Relaxed crystal structures

InSbO4·H2O (P-1), relaxed in r2SCAN:
{"group": "P-1", "cell": {"a": 5.686, "b": 5.973, "c": 7.01, "alpha": 100.43, "beta": 94.31, "gamma": 107.32}, "sites": [["In", "2i", 0.1254, 0.2228, 0.2069], ["H", "2i", 0.3768, 0.8731, 0.2336], ["H", "2i", 0.4345, 0.8846, 0.8018], ["Sb", "2i", 0.2417, 0.3797, 0.7379], ["O", "2i", 0.0496, 0.2521, 0.4946], ["O", "2i", 0.1383, 0.143, 0.8906], ["O", "2i", 0.1882, 0.6641, 0.8606], ["O", "2i", 0.413, 0.0472, 0.2553], ["O", "2i", 0.4122, 0.5596, 0.249]]}

AlAsO4·H2O (P-1), relaxed in r2SCAN:
{"group": "P-1", "cell": {"a": 5.175, "b": 5.444, "c": 6.307, "alpha": 100.49, "beta": 94.35, "gamma": 107.51}, "sites": [["Al", "2i", 0.1349, 0.2202, 0.2054], ["H", "2i", 0.3636, 0.8572, 0.232], ["H", "2i", 0.4209, 0.8774, 0.7975], ["As", "2i", 0.2337, 0.3785, 0.7386], ["O", "2i", 0.0732, 0.2551, 0.488], ["O", "2i", 0.134, 0.1367, 0.8871], ["O", "2i", 0.1503, 0.6438, 0.8528], ["O", "2i", 0.4008, 0.0478, 0.2515], ["O", "2i", 0.4215, 0.5378, 0.2377]]}

GaSbO4·H2O (P-1), relaxed in r2SCAN:
{"group": "P-1", "cell": {"a": 5.38, "b": 5.904, "c": 6.666, "alpha": 103.03, "beta": 93.59, "gamma": 107.78}, "sites": [["Ga", "2i", 0.1252, 0.2225, 0.2014], ["H", "2i", 0.3329, 0.8794, 0.1444], ["H", "2i", 0.4325, 0.8706, 0.7991], ["Sb", "2i", 0.2339, 0.3726, 0.7372], ["O", "2i", 0.0402, 0.2429, 0.4739], ["O", "2i", 0.1375, 0.1309, 0.8922], ["O", "2i", 0.1696, 0.6649, 0.8688], ["O", "2i", 0.3931, 0.0457, 0.2372], ["O", "2i", 0.3973, 0.535, 0.2436]]}

GaAsO4·H2O (P-1), relaxed in r2SCAN:
{"group": "P-1", "cell": {"a": 5.238, "b": 5.54, "c": 6.379, "alpha": 100.23, "beta": 94.49, "gamma": 107.27}, "sites": [["Ga", "2i", 0.1325, 0.225, 0.2107], ["H", "2i", 0.3674, 0.8638, 0.2498], ["H", "2i", 0.427, 0.8789, 0.7939], ["As", "2i", 0.2354, 0.3786, 0.7393], ["O", "2i", 0.054, 0.2556, 0.4979], ["O", "2i", 0.1428, 0.1424, 0.8888], ["O", "2i", 0.1673, 0.646, 0.8588], ["O", "2i", 0.4058, 0.0512, 0.2673], ["O", "2i", 0.426, 0.5518, 0.2523]]}

AlSbO4·H2O (P-1), relaxed in r2SCAN:
{"group": "P-1", "cell": {"a": 5.323, "b": 5.816, "c": 6.569, "alpha": 102.92, "beta": 93.7, "gamma": 107.92}, "sites": [["Al", "2i", 0.1259, 0.2162, 0.1974], ["H", "2i", 0.3277, 0.8765, 0.1328], ["H", "2i", 0.4304, 0.873, 0.797], ["Sb", "2i", 0.2344, 0.3752, 0.7414], ["O", "2i", 0.0622, 0.2459, 0.4678], ["O", "2i", 0.1297, 0.1241, 0.8921], ["O", "2i", 0.1565, 0.6665, 0.865], ["O", "2i", 0.387, 0.0441, 0.2295], ["O", "2i", 0.392, 0.5183, 0.2258]]}
